Relaxed point defects in CaCrSi4O10 (P4/ncc)

Each is one defect in a periodic cell, named by the atoms that it adds and removes. Nearby atoms may have rearranged, and its site needn't be the most stable one. Unless it was free, the lattice is the bulk crystal's, which may come from another functional.

One O vacancy (Ca8Cr8O79Si32), relaxed in r2SCAN+U:
127
Lattice="7.3885 7.3885 0 -7.3885 7.3885 0 0 14.777 15.1551" pbc="T T T"
Ca 5.553 9.207 0.005
Ca 1.797 12.868 0
Ca -1.913 9.26 0.092
O 1.069 3.634 1.246
O -4.771 7.339 1.222
O -0.041 8.397 1.229
Cr 1.818 9.13 1.216
O 1.012 10.975 1.227
O 0.006 15.795 1.238
O 2.622 7.258 1.27
Cr -5.535 9.185 1.29
O 3.654 9.9 1.256
O -3.697 9.937 1.548
O -1.546 3.615 1.846
O 3.677 12.508 1.845
O -0.054 5.816 1.863
O -0.018 13.197 1.886
O -2.209 7.323 2.012
O 5.212 7.311 1.95
Si -0.069 4.215 2.193
Si -3.703 6.713 2.221
Si -0.591 7.305 2.245
O -1.502 10.989 2.237
Si 4.244 11.024 2.212
Si -0.566 14.696 2.237
Si 3.72 6.753 2.312
Si 0.006 11.607 2.29
O -3.661 12.509 2.266
Si -3.12 10.994 2.615
O 0.157 4.003 3.765
O 3.386 7.231 3.812
O -0.227 7.615 3.789
O 4.022 10.755 3.788
O 0.539 11.486 3.804
O 3.291 14.237 3.773
O -0.244 15.021 3.789
Si -3.606 10.509 4.962
Si 0.084 7.98 5.333
O -3.601 8.891 5.339
O -5.121 11.05 5.31
Si 3.17 14.771 5.287
Si 0.081 15.343 5.34
Si 0.635 18.446 5.265
Si 3.753 10.533 5.364
Si 0.676 11.092 5.356
Si -4.215 14.846 5.384
O 0.066 9.597 5.565
O 0.077 16.953 5.627
O 1.572 7.442 5.715
O 2.269 11.1 5.732
O 1.58 14.795 5.69
O -3.614 16.323 5.731
O -2.548 11.085 6.029
O -1.008 7.43 6.349
O 4.877 11.123 6.32
Cr -1.796 12.924 6.287
O -3.634 13.708 6.331
O -1.018 14.77 6.339
O 0.131 19.544 6.307
O 0.05 12.159 6.356
Cr 5.647 12.959 6.362
O 3.802 13.766 6.35
Ca -1.871 9.302 7.485
Ca -5.501 12.984 7.584
Ca 1.909 12.981 7.577
Ca -1.819 16.613 7.572
O -0.008 10.01 8.801
O 1.077 14.79 8.822
O -3.694 15.865 8.812
O 3.704 15.871 8.784
Cr -5.539 16.646 8.78
Cr 1.85 16.634 8.774
O 0.005 17.402 8.817
O -4.761 18.492 8.809
O 2.628 18.479 8.79
O 1.09 22.186 8.824
O 0.014 12.589 9.531
O -3.717 13.279 9.522
O 3.686 13.296 9.53
O -1.516 14.758 9.491
O -2.179 18.509 9.499
O 5.202 18.506 9.455
O 0.018 19.99 9.502
O -1.504 22.163 9.495
Si -0.585 11.1 9.808
Si -0.018 14.199 9.813
Si -3.121 14.77 9.813
Si 4.282 14.792 9.806
Si -0.574 18.502 9.81
Si -3.675 19.071 9.816
Si 3.708 19.056 9.807
Si -0.011 21.599 9.81
O 0.293 14.484 11.366
O -3.379 15.105 11.368
O 4.028 15.159 11.36
O 7.007 18.138 11.373
O -0.327 18.156 11.364
O -4.008 18.785 11.366
O 3.403 18.762 11.366
O 0.309 21.856 11.366
Si 0.578 14.796 12.919
Si 0.008 17.899 12.919
Si -4.294 18.452 12.916
Si 3.11 18.457 12.925
Si 0.566 22.177 12.923
Si 3.664 22.74 12.923
Si -3.711 22.75 12.924
Si -0.015 25.272 12.926
O 0.019 16.294 13.241
O -3.732 16.957 13.233
O 1.499 18.494 13.21
O 2.176 22.148 13.23
O -5.2 22.151 13.201
O 0.003 23.67 13.237
O 1.481 25.868 13.203
O 3.659 16.964 13.277
O -0.013 13.7 13.911
O -1.088 18.471 13.92
O -3.715 19.539 13.923
O 3.687 19.538 13.942
O -0.02 21.076 13.908
O -2.622 22.174 13.931
O 4.764 22.161 13.915
O -1.094 25.85 13.949
Cr -1.869 20.316 13.952
Cr 5.532 20.316 13.959
Ca 1.793 20.279 15.148
